Relaxed structures from a DFT study of Ge on Al's site next to a vacancy of N in AlN (P63mc)

They can include metastable forms and reference structures, such as a clean host or a free molecule. Learned potentials proposed many of the starting structures, and made any amorphous part.

A periodic cell (Al149GeN149, charge +2), relaxed in HSE06:
299
Lattice="15.5237 0 0 -7.7618 13.4439 0 0 0 14.9044" pbc="T T T"
Al 0.018 1.815 0.002
Al 9.303 1.785 0.007
Al 12.429 1.81 0.011
Al 10.865 4.485 -0.001
Al 3.094 7.143 0.002
Al 6.215 7.151 0.001
Al 9.317 7.17 -0.001
Al 1.543 9.842 0.011
Al -4.656 9.857 -0.001
Al -1.556 9.858 -0.001
Al 7.767 9.856 0.013
Al -6.19 12.553 0.001
Al 0.001 12.562 0.007
Al 4.636 9.709 0.063
Al 6.329 12.641 0.063
N -0.005 1.789 1.895
N 3.104 1.792 1.893
N 6.212 1.791 1.893
N 9.32 1.786 1.895
N 12.419 1.789 1.898
N -1.554 4.48 1.893
N 1.552 4.482 1.893
N 4.657 4.483 1.893
N 7.763 4.481 1.892
N 10.866 4.48 1.894
N -3.106 7.171 1.894
N 0 7.172 1.893
N 3.105 7.177 1.895
N 6.207 7.177 1.894
N 9.312 7.172 1.895
N -4.659 9.86 1.895
N -1.552 9.86 1.894
N 1.556 9.861 1.898
N 4.655 9.867 1.903
N 7.757 9.862 1.903
N -6.217 12.546 1.894
N -3.103 12.547 1.892
N 0.009 12.546 1.895
N 3.116 12.541 1.884
N 6.202 12.546 1.903
Al 1.556 0.899 2.486
Al 4.657 0.897 2.483
Al 7.759 0.898 2.488
Al 10.865 0.914 2.497
Al 13.972 0.915 2.51
Al 0 3.59 2.485
Al 3.105 3.585 2.483
Al 6.209 3.585 2.483
Al 9.314 3.589 2.483
Al 12.418 3.595 2.487
Al -1.555 6.275 2.482
Al 1.548 6.272 2.485
Al 4.657 6.27 2.486
Al 7.765 6.271 2.484
Al 10.867 6.275 2.483
Al -3.106 8.962 2.483
Al -0.009 8.959 2.487
Al 3.089 8.953 2.51
Al 6.224 8.954 2.507
Al 9.32 8.959 2.488
Al -1.555 11.65 2.483
Al 1.536 11.644 2.497
Al 4.668 11.645 2.522
Al 7.777 11.643 2.507
Al -4.653 11.65 2.484
N 1.551 0.896 4.38
N 4.657 0.896 4.378
N 7.762 0.896 4.38
N 10.868 0.887 4.384
N 13.971 0.892 4.394
N -0.001 3.584 4.379
N 3.104 3.585 4.379
N 6.21 3.585 4.378
N 9.315 3.583 4.378
N 12.418 3.583 4.38
N -1.553 6.274 4.378
N 1.553 6.275 4.379
N 4.657 6.275 4.38
N 7.76 6.275 4.379
N 10.865 6.274 4.379
N -3.105 8.964 4.379
N 0.002 8.965 4.38
N 3.108 8.966 4.394
N 6.205 8.966 4.394
N 9.312 8.964 4.382
N -4.659 11.652 4.379
N -1.55 11.652 4.378
N 1.561 11.655 4.384
N 4.657 11.652 4.398
N 7.756 11.654 4.394
Al 0.006 1.797 4.973
Al 3.107 1.794 4.967
Al 6.207 1.794 4.967
Al 9.309 1.795 4.969
Al 12.418 1.798 4.975
Al -1.552 4.484 4.968
Al 1.553 4.481 4.967
Al 4.657 4.479 4.967
Al 7.761 4.481 4.966
Al 10.865 4.484 4.967
Al -3.106 7.171 4.966
Al -0.002 7.169 4.968
Al 3.104 7.163 4.973
Al 6.209 7.163 4.973
Al 9.314 7.169 4.968
Al -4.656 9.859 4.968
Al -1.555 9.859 4.967
Al 1.547 9.857 4.975
Al 4.657 9.856 4.995
Al 7.766 9.856 4.978
Al -3.105 12.549 4.966
Al 3.104 12.548 4.995
Al 6.211 12.549 4.995
Al -6.204 12.551 4.973
Al -0.005 12.551 4.969
N 0.002 1.794 6.867
N 3.105 1.793 6.864
N 6.209 1.793 6.864
N 9.312 1.794 6.864
N 12.418 1.795 6.868
N -1.553 4.482 6.864
N 1.552 4.481 6.863
N 4.657 4.481 6.864
N 7.761 4.481 6.863
N 10.865 4.482 6.864
N -3.106 7.171 6.863
N -0.001 7.17 6.864
N 3.104 7.168 6.867
N 6.209 7.168 6.867
N 9.313 7.17 6.865
N -4.658 9.86 6.865
N -1.554 9.86 6.864
N 1.549 9.858 6.868
N 4.656 9.864 6.896
N 7.763 9.859 6.871
N -6.208 12.55 6.867
N -3.105 12.549 6.863
N -0.002 12.549 6.864
N 3.108 12.546 6.896
N 6.205 12.546 6.896
Al 4.657 0.897 7.45
Al 7.758 0.899 7.45
Al 10.863 0.911 7.448
Al 13.974 0.91 7.449
Al 0.001 3.59 7.45
Al 3.105 3.585 7.449
Al 6.209 3.585 7.45
Al 9.312 3.589 7.449
Al 12.418 3.594 7.45
Al -1.555 6.275 7.449
Al 1.549 6.271 7.45
Al 10.867 6.275 7.449
Al -3.106 8.962 7.449
Al -0.008 8.959 7.45
Al 3.094 8.954 7.449
Al 1.538 11.647 7.448
Al -1.557 11.651 7.449
Al 1.556 0.899 7.452
Al 4.657 6.27 7.452
Al 7.764 6.271 7.451
Al 6.218 8.954 7.451
Al 9.319 8.96 7.452
Al 7.774 11.648 7.451
Al -4.654 11.651 7.451
Al 4.657 11.651 7.48
N 4.657 0.896 9.349
N 10.863 0.913 9.346
N 13.973 0.911 9.349
N -0.001 3.589 9.349
N 3.104 3.585 9.348
N 6.21 3.586 9.349
N 9.313 3.589 9.349
N 12.418 3.59 9.349
N -1.555 6.275 9.347
N 1.549 6.272 9.349
N 10.866 6.275 9.348
N -3.106 8.963 9.348
N -0.005 8.961 9.349
N 3.093 8.954 9.349
N 1.536 11.647 9.346
N -1.556 11.651 9.349
N 1.552 0.897 9.352
N 7.762 0.896 9.351
N 4.657 6.274 9.352
N 7.763 6.273 9.35
N 6.217 8.955 9.351
N 9.315 8.962 9.351
N 7.773 11.649 9.351
N -4.656 11.651 9.35
N 4.656 11.652 9.434
Al 0.009 1.805 9.932
Al 3.107 1.795 9.933
Al 6.206 1.795 9.932
Al 9.304 1.805 9.931
Al 12.418 1.807 9.927
Al -1.552 4.487 9.931
Al 1.553 4.481 9.932
Al 4.657 4.478 9.933
Al 7.76 4.481 9.933
Al 10.864 4.487 9.932
Al -3.106 7.171 9.932
Al -0.005 7.168 9.931
Al 3.099 7.156 9.932
Al 6.213 7.158 9.934
Al 9.316 7.169 9.933
Al 4.655 9.808 9.893
Al -4.655 9.858 9.933
Al -1.558 9.858 9.932
Al 1.54 9.852 9.927
Al 7.77 9.854 9.931
Al -3.105 12.549 9.933
Al -6.197 12.551 9.934
Al -0.016 12.55 9.931
Al 3.056 12.576 9.881
Al 6.253 12.575 9.894
N 0 1.794 11.834
N 3.105 1.792 11.833
N 6.21 1.792 11.832
N 9.316 1.792 11.836
N 12.417 1.792 11.832
N -1.554 4.482 11.832
N 1.553 4.481 11.831
N 4.657 4.482 11.833
N 7.762 4.481 11.834
N 10.865 4.482 11.832
N -3.107 7.171 11.831
N -0.001 7.171 11.832
N 3.103 7.17 11.834
N 6.208 7.173 11.837
N 9.312 7.172 11.833
N 4.651 9.844 11.829
N -4.66 9.86 11.833
N -1.554 9.86 11.832
N 1.551 9.861 11.832
N 7.757 9.862 11.835
N -6.213 12.548 11.837
N -3.104 12.548 11.834
N 0.001 12.547 11.836
N 3.079 12.563 11.806
N 6.22 12.56 11.829
Al 4.646 11.658 11.984
Al 1.556 0.9 12.415
Al 4.657 0.897 12.416
Al 7.757 0.899 12.415
Al 10.865 0.909 12.394
Al 13.973 0.918 12.406
Al 0.001 3.592 12.413
Al 3.105 3.585 12.416
Al 6.209 3.585 12.416
Al 9.314 3.589 12.416
Al 12.417 3.595 12.412
Al -1.556 6.276 12.415
Al 1.547 6.27 12.413
Al 4.656 6.269 12.415
Al 7.765 6.271 12.415
Al 10.866 6.276 12.415
Al -3.107 8.962 12.415
Al -0.01 8.959 12.412
Al 3.087 8.951 12.406
Al 6.219 8.957 12.409
Al 9.318 8.961 12.416
Al -1.556 11.65 12.416
Al 1.54 11.646 12.394
Al 7.771 11.646 12.409
Al -4.653 11.65 12.415
N 10.885 0.849 14.317
N 1.548 0.895 14.317
N 4.659 0.895 14.315
N 7.768 0.893 14.314
N 13.967 0.903 14.31
N -0.003 3.59 14.313
N 3.104 3.586 14.315
N 6.212 3.584 14.315
N 9.324 3.569 14.316
N 12.415 3.578 14.313
N -1.555 6.276 14.313
N 1.547 6.275 14.313
N 4.656 6.279 14.317
N 7.764 6.275 14.315
N 10.865 6.274 14.314
N -3.106 8.964 14.314
N 0.004 8.97 14.313
N 3.097 8.963 14.31
N 6.196 8.985 14.314
N 9.305 8.968 14.317
N -4.657 11.65 14.315
N -1.533 11.652 14.316
N 1.603 11.659 14.317
N 7.736 11.652 14.314
Al 3.11 1.794 14.902
Al 6.208 1.794 14.902
Al -1.555 4.487 14.902
Al 1.553 4.481 14.902
Al 4.658 4.477 14.902
Al 7.765 4.475 14.901
Al -3.107 7.172 14.902
Al -0.006 7.169 14.902
Al -3.098 12.548 14.901
Ge 3.237 12.471 14.877

A periodic cell (Al149GeN149, charge +1, net moment 1 μB), relaxed in HSE06:
299
Lattice="15.5237 0 0 -7.7618 13.4439 0 0 0 14.9044" pbc="T T T"
Al 6.196 1.8 0.002
Al 9.281 1.806 0.016
Al 12.42 1.792 0.009
Al 7.76 4.48 0
Al 10.866 4.479 0.001
Al 6.22 7.147 0.001
Al -3.101 7.168 -0.001
Al -1.55 9.86 0.001
Al 1.554 9.858 0.009
Al -6.185 12.55 0.001
Ge 3.159 12.517 0.008
Al -3.104 12.55 0
Al -0.028 12.569 0.016
N -0.012 1.785 1.89
N 3.097 1.794 1.895
N 6.202 1.797 1.9
N 9.301 1.8 1.906
N 12.408 1.788 1.898
N -1.556 4.48 1.895
N 1.548 4.484 1.894
N 4.652 4.486 1.895
N 7.756 4.485 1.898
N 10.864 4.479 1.898
N -3.104 7.17 1.896
N 0 7.174 1.895
N 3.105 7.184 1.89
N 6.207 7.175 1.896
N 9.314 7.169 1.896
N -4.656 9.859 1.896
N -1.552 9.862 1.898
N 1.551 9.87 1.898
N 4.658 9.886 1.863
N 7.764 9.858 1.89
N -6.215 12.548 1.896
N 6.186 12.533 1.863
N -3.111 12.55 1.898
N -0.013 12.555 1.906
N 3.069 12.568 1.937
Al 1.548 0.897 2.483
Al 4.649 0.899 2.486
Al 7.748 0.904 2.498
Al 10.849 0.929 2.511
Al 13.962 0.894 2.478
Al -0.003 3.584 2.48
Al 3.1 3.587 2.483
Al 6.203 3.59 2.486
Al 9.307 3.596 2.491
Al 12.417 3.589 2.487
Al -1.553 6.274 2.483
Al 1.551 6.277 2.48
Al 4.654 6.277 2.483
Al 7.761 6.277 2.485
Al 10.867 6.274 2.484
Al -3.105 8.962 2.484
Al -0.004 8.962 2.487
Al 3.102 8.971 2.478
Al 6.214 8.966 2.478
Al 9.318 8.96 2.482
Al 7.761 11.646 2.478
Al -4.66 11.65 2.485
Al -1.565 11.652 2.491
Al 1.515 11.65 2.51
Al 4.649 11.656 2.499
N 1.548 0.897 4.379
N 4.653 0.898 4.382
N 7.757 0.899 4.391
N 10.861 0.9 4.395
N 13.965 0.89 4.375
N -0.003 3.583 4.377
N 3.102 3.587 4.379
N 6.206 3.588 4.382
N 9.311 3.587 4.386
N 12.417 3.583 4.382
N -1.552 6.274 4.38
N 1.552 6.277 4.377
N 4.654 6.277 4.379
N 7.76 6.277 4.381
N 10.866 6.274 4.381
N -3.105 8.963 4.381
N 0.001 8.965 4.382
N 3.107 8.971 4.375
N 6.202 8.969 4.373
N 9.312 8.964 4.379
N -4.661 11.652 4.381
N -1.556 11.653 4.386
N 1.546 11.654 4.395
N 4.649 11.656 4.383
N 7.753 11.654 4.373
Al -0.003 1.792 4.965
Al 3.101 1.795 4.967
Al 6.202 1.797 4.972
Al 9.306 1.799 4.981
Al 12.419 1.795 4.975
Al -1.553 4.482 4.967
Al 1.55 4.482 4.965
Al 4.653 4.484 4.967
Al 7.758 4.484 4.97
Al 10.865 4.483 4.971
Al -3.105 7.17 4.967
Al -0.001 7.17 4.967
Al 3.103 7.172 4.965
Al 6.207 7.172 4.964
Al 9.314 7.17 4.967
Al -4.658 9.859 4.967
Al -1.555 9.859 4.971
Al 1.55 9.858 4.975
Al 4.655 9.86 4.975
Al 7.761 9.859 4.963
Al -6.212 12.549 4.964
Al -3.11 12.55 4.97
Al 6.207 12.549 4.975
Al -0.009 12.552 4.981
Al 3.097 12.552 4.982
N -0.003 1.792 6.863
N 3.102 1.793 6.864
N 6.207 1.794 6.869
N 9.313 1.792 6.876
N 12.418 1.791 6.872
N -1.553 4.481 6.865
N 1.551 4.482 6.863
N 4.655 4.483 6.864
N 7.761 4.481 6.867
N 10.866 4.48 6.868
N -3.104 7.17 6.865
N 0 7.171 6.865
N 3.104 7.173 6.863
N 6.209 7.171 6.862
N 9.315 7.17 6.864
N -4.657 9.859 6.864
N -1.552 9.859 6.868
N 1.553 9.86 6.872
N 4.657 9.861 6.872
N 7.762 9.859 6.861
N -6.211 12.547 6.862
N -3.105 12.549 6.867
N 0 12.548 6.876
N 3.105 12.547 6.878
N 6.208 12.547 6.872
Al 1.552 0.897 7.449
Al 0 3.586 7.45
Al 3.103 3.586 7.45
Al 1.551 6.274 7.45
Al 4.656 6.274 7.449
Al 7.762 6.274 7.449
Al 6.213 8.96 7.449
Al 9.317 8.961 7.448
Al 7.766 11.649 7.449
Al -4.657 11.651 7.449
Al 4.654 0.897 7.452
Al 7.758 0.899 7.457
Al 10.865 0.898 7.459
Al 13.972 0.899 7.453
Al 6.207 3.587 7.452
Al 9.313 3.588 7.455
Al 12.419 3.587 7.453
Al -1.552 6.274 7.451
Al 10.867 6.274 7.451
Al -3.105 8.962 7.451
Al -0.002 8.961 7.453
Al 3.103 8.96 7.453
Al -1.555 11.651 7.455
Al 1.55 11.652 7.459
Al 4.657 11.651 7.458
N 1.552 0.896 9.348
N 4.656 0.896 9.35
N 0 3.584 9.349
N 3.104 3.585 9.348
N 6.209 3.585 9.35
N -1.551 6.273 9.349
N 1.553 6.274 9.349
N 4.657 6.274 9.348
N 7.764 6.272 9.347
N 10.869 6.272 9.349
N -3.102 8.961 9.349
N 6.215 8.959 9.348
N 9.318 8.96 9.346
N 7.768 11.648 9.348
N -4.654 11.65 9.347
N 7.761 0.897 9.355
N 10.868 0.891 9.363
N 13.972 0.897 9.353
N 9.315 3.583 9.353
N 12.42 3.583 9.352
N 0.002 8.963 9.352
N 3.105 8.961 9.353
N 4.663 11.648 9.366
N -1.55 11.651 9.353
N 1.557 11.653 9.363
Al 0.004 1.795 9.934
Al 3.105 1.793 9.933
Al 6.207 1.794 9.936
Al 9.311 1.793 9.936
Al 12.42 1.795 9.935
Al -1.551 4.482 9.934
Al 1.552 4.481 9.934
Al 4.656 4.48 9.933
Al 7.762 4.48 9.934
Al 10.867 4.481 9.935
Al -3.103 7.169 9.934
Al 0 7.169 9.934
Al 3.105 7.165 9.934
Al 6.213 7.163 9.931
Al 9.317 7.167 9.932
Al 4.662 9.845 9.918
Al -4.653 9.858 9.932
Al -1.552 9.858 9.935
Al 1.551 9.856 9.935
Al 7.77 9.854 9.929
Al -6.202 12.548 9.931
Al -3.104 12.548 9.934
Al -0.002 12.55 9.936
Al 3.109 12.545 9.937
Al 6.224 12.55 9.918
N 0 1.79 11.835
N 3.104 1.793 11.832
N 6.209 1.793 11.834
N 9.316 1.785 11.838
N 12.418 1.788 11.838
N -1.552 4.479 11.834
N 1.551 4.482 11.834
N 4.656 4.481 11.832
N 7.763 4.476 11.832
N 10.868 4.477 11.835
N -3.102 7.168 11.833
N 0.002 7.171 11.834
N 3.106 7.171 11.835
N 6.214 7.163 11.829
N 9.318 7.166 11.831
N 4.667 9.841 11.832
N -4.651 9.858 11.831
N -1.548 9.86 11.835
N 1.556 9.862 11.838
N 7.77 9.854 11.828
N -6.201 12.547 11.829
N -3.1 12.549 11.833
N 0.007 12.549 11.838
N 6.23 12.548 11.832
N 3.133 12.532 11.867
Al 4.702 11.625 12.338
Al 1.556 0.895 12.415
Al 4.656 0.897 12.418
Al 7.757 0.899 12.421
Al 10.866 0.899 12.411
Al 13.974 0.9 12.409
Al 0 3.585 12.417
Al 3.104 3.585 12.417
Al 6.208 3.586 12.418
Al 9.314 3.584 12.418
Al 12.42 3.586 12.418
Al -1.551 6.273 12.417
Al 1.552 6.273 12.417
Al 4.66 6.271 12.415
Al 7.768 6.267 12.416
Al 10.87 6.271 12.418
Al 6.231 8.947 12.412
Al -3.1 8.96 12.418
Al -0.001 8.961 12.418
Al 3.103 8.959 12.409
Al 9.326 8.956 12.415
Al -4.648 11.649 12.416
Al 1.55 11.65 12.411
Al 7.786 11.64 12.412
Al -1.551 11.652 12.418
N 1.549 0.893 14.315
N 4.652 0.898 14.317
N 7.75 0.903 14.321
N 10.84 0.903 14.328
N 13.949 0.857 14.31
N -0.006 3.576 14.316
N 3.101 3.587 14.315
N 6.206 3.589 14.317
N 9.314 3.582 14.318
N 12.418 3.572 14.318
N -1.548 6.272 14.316
N 1.557 6.283 14.316
N 4.658 6.278 14.315
N 7.77 6.266 14.315
N 10.873 6.268 14.316
N 6.241 8.934 14.308
N -3.096 8.96 14.316
N 0.01 8.97 14.318
N 3.127 9.001 14.31
N 9.328 8.954 14.313
N -4.646 11.648 14.315
N 7.802 11.638 14.308
N -1.55 11.653 14.318
N 1.534 11.671 14.328
Al -0.003 1.783 14.9
Al 3.1 1.796 14.902
Al -1.554 4.48 14.903
Al 1.55 4.482 14.901
Al 4.652 4.483 14.902
Al 0.001 7.172 14.903
Al 3.112 7.177 14.9
Al 9.322 7.163 14.902
Al 4.712 9.833 14.88
Al 7.784 9.846 14.9
Al -4.648 9.856 14.902
Al 6.259 12.513 14.881

A periodic cell (Al149GeN149), relaxed in HSE06:
299
Lattice="15.5237 0 0 -7.7618 13.4439 0 0 0 14.9044" pbc="T T T"
Al -0.007 1.789 -0.001
Al 3.104 1.792 0.001
Al 6.216 1.789 -0.001
Al -1.555 4.477 0.001
Al 1.551 4.482 0.001
Al 4.657 4.482 0.001
Al 7.764 4.477 0.001
Al 10.866 4.476 0
Al -3.105 7.17 0.002
Al 0.002 7.175 0.001
Al 3.104 7.178 -0.001
Al 6.206 7.175 0.001
Al 9.313 7.17 0.002
Al -4.658 9.86 0.002
Al -1.548 9.862 0
Al 7.757 9.862 0
Al -6.215 12.548 0.001
Al -3.1 12.548 0.001
Ge 3.106 12.547 0.063
N 9.351 1.741 1.9
N 12.38 1.741 1.9
N -0.015 1.785 1.9
N 3.104 1.791 1.899
N 6.223 1.785 1.9
N -1.562 4.47 1.899
N 1.55 4.483 1.899
N 4.658 4.483 1.899
N 7.77 4.47 1.899
N 10.866 4.472 1.898
N -3.105 7.17 1.899
N 0.005 7.184 1.899
N 3.104 7.187 1.9
N 6.203 7.184 1.899
N 9.313 7.17 1.899
N -4.658 9.86 1.899
N -1.545 9.864 1.898
N 1.578 9.918 1.9
N 4.63 9.918 1.9
N 7.753 9.864 1.898
N -6.225 12.546 1.899
N -3.091 12.546 1.899
N 0.063 12.541 1.9
N 6.145 12.541 1.9
Al 1.547 0.896 2.484
Al 4.662 0.896 2.484
Al 7.779 0.887 2.494
Al 13.953 0.887 2.494
Al -0.004 3.581 2.484
Al 3.104 3.585 2.485
Al 6.212 3.581 2.484
Al 9.325 3.561 2.485
Al 12.407 3.561 2.485
Al -1.552 6.274 2.482
Al 1.554 6.279 2.484
Al 4.655 6.279 2.484
Al 7.76 6.274 2.482
Al 10.866 6.27 2.484
Al -3.101 8.965 2.484
Al 0.015 8.985 2.485
Al 3.104 8.983 2.494
Al 6.193 8.985 2.484
Al 9.31 8.965 2.484
Al -4.658 11.653 2.482
Al -1.526 11.654 2.485
Al 7.734 11.654 2.484
Al 10.866 0.806 2.588
Al 1.63 11.697 2.589
Al 4.577 11.698 2.587
N 1.552 0.897 4.381
N 4.656 0.897 4.381
N 7.763 0.896 4.392
N 13.969 0.896 4.392
N 0 3.585 4.381
N 3.104 3.585 4.382
N 6.208 3.585 4.381
N 9.31 3.586 4.381
N 12.422 3.586 4.381
N -1.553 6.274 4.379
N 1.552 6.274 4.381
N 4.656 6.274 4.381
N 7.761 6.274 4.379
N 10.866 6.273 4.381
N -3.104 8.964 4.381
N 0.001 8.96 4.381
N 3.104 8.965 4.392
N 6.207 8.96 4.381
N 9.312 8.964 4.381
N -4.658 11.652 4.379
N -1.555 11.655 4.381
N 7.763 11.655 4.381
N 10.866 0.94 4.472
N 1.514 11.63 4.472
N 4.694 11.63 4.471
Al 3.104 12.548 4.943
Al 0.002 1.794 4.969
Al 3.104 1.793 4.968
Al 6.206 1.794 4.969
Al 9.302 1.807 5
Al 12.43 1.807 5
Al -1.551 4.484 4.966
Al 1.552 4.481 4.968
Al 4.656 4.481 4.968
Al 7.76 4.484 4.966
Al 10.866 4.48 4.967
Al -3.105 7.17 4.966
Al -0.002 7.168 4.966
Al 3.104 7.168 4.969
Al 6.21 7.168 4.966
Al 9.313 7.17 4.966
Al 1.545 9.842 5
Al 4.663 9.842 5
Al -4.658 9.86 4.966
Al -1.551 9.86 4.967
Al 7.759 9.86 4.967
Al -6.207 12.548 4.966
Al -3.108 12.548 4.966
Al -0.019 12.551 5
Al 6.227 12.551 5
N 0.006 1.796 6.866
N 3.104 1.793 6.866
N 6.203 1.796 6.866
N 9.301 1.802 6.888
N 12.431 1.802 6.888
N -1.551 4.484 6.865
N 1.552 4.481 6.866
N 4.656 4.481 6.866
N 7.759 4.484 6.865
N 10.866 4.483 6.865
N -3.105 7.17 6.866
N -0.002 7.168 6.865
N 3.104 7.163 6.866
N 6.21 7.168 6.865
N 9.314 7.17 6.866
N 1.55 9.844 6.888
N 4.658 9.844 6.888
N -4.658 9.859 6.866
N -1.554 9.859 6.865
N 7.763 9.859 6.865
N -6.207 12.548 6.865
N -3.108 12.548 6.865
N 3.104 12.548 6.867
N -0.015 12.554 6.888
N 6.223 12.554 6.888
Al 10.866 0.898 7.437
Al 1.55 11.651 7.437
Al 4.658 11.651 7.437
Al 1.554 0.896 7.453
Al 4.654 0.896 7.453
Al 7.751 0.902 7.46
Al 13.981 0.902 7.46
Al 0 3.587 7.453
Al 3.104 3.585 7.453
Al 6.208 3.587 7.453
Al 9.312 3.594 7.458
Al 12.42 3.594 7.458
Al -1.553 6.274 7.454
Al 1.551 6.272 7.453
Al 4.658 6.272 7.453
Al 7.761 6.274 7.454
Al 10.866 6.275 7.453
Al -3.106 8.962 7.453
Al -0.007 8.957 7.458
Al 3.104 8.951 7.46
Al 6.216 8.957 7.458
Al 9.315 8.962 7.453
Al -1.562 11.649 7.458
Al 7.77 11.649 7.458
Al -4.658 11.652 7.454
N 7.753 0.901 9.349
N 10.866 0.905 9.337
N 13.979 0.902 9.349
N 3.104 8.953 9.349
N 1.545 11.648 9.337
N 4.664 11.648 9.337
N 1.553 0.896 9.352
N 4.655 0.896 9.352
N 0 3.587 9.352
N 3.104 3.585 9.352
N 6.209 3.587 9.352
N 9.313 3.596 9.351
N 12.419 3.596 9.351
N -1.553 6.274 9.353
N 1.55 6.273 9.352
N 4.658 6.273 9.352
N 7.762 6.274 9.353
N 10.866 6.276 9.352
N -3.107 8.962 9.352
N -0.009 8.957 9.351
N 6.217 8.957 9.351
N 9.315 8.962 9.352
N -1.562 11.647 9.351
N 7.77 11.647 9.351
N -4.658 11.651 9.353
Al 0.003 1.795 9.939
Al 3.104 1.793 9.939
Al 6.205 1.795 9.939
Al 9.309 1.798 9.917
Al 12.423 1.798 9.917
Al -1.552 4.484 9.941
Al 1.552 4.482 9.939
Al 4.657 4.482 9.939
Al 7.76 4.484 9.941
Al 10.866 4.485 9.94
Al -3.105 7.171 9.939
Al -0.002 7.169 9.941
Al 3.104 7.166 9.939
Al 6.21 7.169 9.941
Al 9.314 7.171 9.939
Al -4.658 9.859 9.939
Al -1.556 9.858 9.94
Al 1.55 9.852 9.917
Al 4.659 9.852 9.917
Al 7.764 9.858 9.94
Al -6.208 12.548 9.941
Al -3.107 12.548 9.941
Al -0.008 12.55 9.917
Al 3.104 12.548 9.892
Al 6.216 12.55 9.917
N 0.002 1.795 11.837
N 3.104 1.793 11.838
N 6.206 1.795 11.837
N 9.305 1.797 11.809
N 12.427 1.798 11.809
N -1.553 4.482 11.84
N 1.552 4.482 11.838
N 4.657 4.482 11.838
N 7.761 4.482 11.84
N 10.866 4.481 11.839
N -3.105 7.17 11.838
N -0.001 7.17 11.84
N 3.104 7.167 11.837
N 6.209 7.17 11.84
N 9.314 7.17 11.838
N 1.552 9.849 11.809
N 4.656 9.849 11.809
N -4.658 9.859 11.838
N -1.552 9.86 11.839
N 7.761 9.86 11.839
N -6.209 12.548 11.84
N -3.106 12.548 11.84
N 3.104 12.548 11.778
N -0.009 12.553 11.809
N 6.218 12.554 11.809
Al 10.866 0.896 12.347
Al 1.552 11.652 12.347
Al 4.657 11.652 12.346
Al 1.552 0.897 12.423
Al 4.657 0.897 12.423
Al 7.763 0.896 12.408
Al 13.969 0.896 12.408
Al 0 3.585 12.423
Al 3.104 3.585 12.423
Al 6.209 3.585 12.423
Al 9.314 3.58 12.419
Al 12.418 3.58 12.419
Al -1.553 6.274 12.425
Al 1.552 6.274 12.423
Al 4.656 6.274 12.423
Al 7.761 6.274 12.425
Al 10.866 6.273 12.423
Al -3.104 8.963 12.424
Al 0.004 8.966 12.419
Al 3.104 8.965 12.408
Al 6.204 8.966 12.419
Al 9.313 8.963 12.423
Al -4.658 11.652 12.425
Al -1.548 11.654 12.419
Al 7.757 11.654 12.419
N 10.866 0.915 14.221
N 1.536 11.643 14.222
N 4.674 11.642 14.22
N 1.55 0.897 14.322
N 4.659 0.897 14.322
N 7.768 0.893 14.312
N 13.964 0.893 14.312
N -0.001 3.583 14.322
N 3.104 3.585 14.321
N 6.21 3.583 14.322
N 9.315 3.575 14.322
N 12.417 3.575 14.322
N -1.551 6.273 14.324
N 1.553 6.276 14.322
N 4.655 6.276 14.322
N 7.76 6.273 14.324
N 10.866 6.271 14.322
N -3.103 8.964 14.322
N 0.008 8.969 14.322
N 3.104 8.971 14.312
N 6.201 8.969 14.322
N 9.311 8.964 14.322
N -4.658 11.653 14.324
N -1.543 11.656 14.322
N 7.752 11.656 14.322
Al 9.324 1.778 14.898
Al 12.408 1.778 14.898
Al 1.56 9.876 14.898
Al 4.649 9.876 14.897
Al 0.018 12.547 14.898
Al 6.191 12.547 14.897
